Relaxed structures from a DFT study of SiBr2 adsorbed on Mo(111)

They can include metastable forms and reference structures, such as a clean host or a free molecule. Learned potentials proposed many of the starting structures, and made any amorphous part.

A slab (Br2Mo84Si), relaxed in rev-vdW-DF2 with the first 42 atoms held:
87
Lattice="11.7814 0 0 -5.8907 10.203 0 0 0 25" pbc="T T F"
Mo 9.257 0.486 6
Mo 1.683 1.943 6
Mo 5.891 3.401 6
Mo -1.683 4.859 6
Mo 2.525 6.316 6
Mo 6.732 7.774 6
Mo -0.841 9.231 6
Mo 6.732 0.972 6.909
Mo -0.841 2.429 6.909
Mo 3.366 3.887 6.909
Mo 7.574 5.344 6.909
Mo 0 6.802 6.909
Mo 4.208 8.26 6.909
Mo -3.366 9.717 6.909
Mo 0 0 7.818
Mo 4.208 1.458 7.818
Mo 8.415 2.915 7.818
Mo 0.842 4.373 7.818
Mo 5.049 5.83 7.818
Mo -2.525 7.288 7.818
Mo 1.683 8.745 7.818
Mo 9.257 0.486 8.727
Mo 1.683 1.943 8.727
Mo 5.891 3.401 8.727
Mo -1.683 4.859 8.727
Mo 2.525 6.316 8.727
Mo 6.732 7.774 8.727
Mo -0.841 9.231 8.727
Mo 6.732 0.972 9.636
Mo -0.841 2.429 9.636
Mo 3.366 3.887 9.636
Mo 7.574 5.344 9.636
Mo 0 6.802 9.636
Mo 4.208 8.26 9.636
Mo -3.366 9.717 9.636
Mo 0 0 10.545
Mo 4.208 1.458 10.545
Mo 8.415 2.915 10.545
Mo 0.842 4.373 10.545
Mo 5.049 5.83 10.545
Mo -2.525 7.288 10.545
Mo 1.683 8.745 10.545
Mo 9.255 0.486 11.475
Mo 1.676 1.937 11.457
Mo 5.896 3.404 11.464
Mo -1.69 4.859 11.467
Mo 2.526 6.323 11.466
Mo 6.735 7.776 11.47
Mo -0.839 9.225 11.468
Mo 3.363 3.881 12.314
Mo 6.724 0.968 12.405
Mo -0.845 2.43 12.402
Mo 7.569 5.347 12.4
Mo 0 6.789 12.404
Mo 4.21 8.251 12.402
Mo -3.362 9.715 12.399
Mo 4.197 1.468 13.24
Mo 0.849 4.366 13.245
Mo 8.412 2.911 13.303
Mo 5.035 5.818 13.289
Mo -2.525 7.288 13.301
Mo 1.675 8.744 13.302
Mo 5.884 10.202 13.298
Mo 1.67 1.934 14.225
Mo 5.881 3.399 14.236
Mo 2.515 6.306 14.238
Mo 9.247 0.478 14.295
Mo -1.666 4.85 14.277
Mo 6.72 7.767 14.289
Mo -0.859 9.253 14.277
Mo 6.682 0.982 15.035
Mo -0.818 2.456 15.037
Mo 3.334 3.85 14.961
Mo 7.558 5.338 15.027
Mo 0.007 6.766 15.031
Mo 4.202 8.233 15.035
Mo -3.349 9.752 15.03
Mo 8.409 2.91 15.742
Mo -2.537 7.289 15.739
Mo 1.664 8.742 15.739
Mo 5.883 10.191 15.738
Mo 5.092 5.888 15.838
Mo 4.18 1.487 15.861
Mo 0.86 4.354 15.862
Si 3.699 4.297 17.327
Br 4.329 2.121 18.41
Br 1.455 4.608 18.411
